Relaxed surfaces of AgSbTe (Pnma)

Miller indices refer to the conventional cell with roughly a = 13.5 Å, b = 4.3 Å, c = 6.6 Å. A slab's termination, or an adsorbate's site, needn't be the most stable one. Unless it was free, the lattice is the bulk crystal's, which may come from another functional.

A (210) slab (12 Ag, 12 Sb and 12 Te atoms), relaxed in r2SCAN+rVV10 with the first 16 atoms held:
36
Lattice="6.4816 0 0 0 16.1086 0 0 0 25.2155" pbc="T T F"
Sb 2.363 8.041 10.52
Sb 0.877 16.096 10.52
Ag 6.002 4.642 10.948
Ag 3.72 12.696 10.948
Ag 2.761 1.648 11.651
Ag 0.479 9.702 11.651
Sb 4.118 6.303 12.079
Sb 5.604 14.357 12.079
Te 1.058 3.456 12.884
Te 2.183 11.511 12.884
Te 4.299 0.28 13.463
Te 5.424 8.334 13.463
Sb 2.363 5.488 14.268
Sb 0.877 13.542 14.268
Ag 6.002 2.089 14.696
Ag 3.72 10.143 14.696
Sb 5.97 0.882 8.239
Sb 3.753 8.936 8.239
Ag 5.941 7.516 8.552
Ag 3.781 15.57 8.552
Ag 4.196 5.453 8.86
Ag 5.527 13.507 8.86
Te 1.401 5.796 9.09
Te 1.84 13.85 9.09
Te 4.318 2.756 9.571
Te 5.405 10.81 9.571
Ag 0.547 7.321 15.475
Ag 2.694 15.375 15.475
Sb 3.999 3.678 15.792
Sb 5.723 11.733 15.792
Te 0.905 0.985 16.827
Te 2.336 9.039 16.827
Te 5.968 5.258 17.144
Te 3.755 13.312 17.144
Sb 1.753 3.44 17.734
Sb 1.488 11.494 17.734
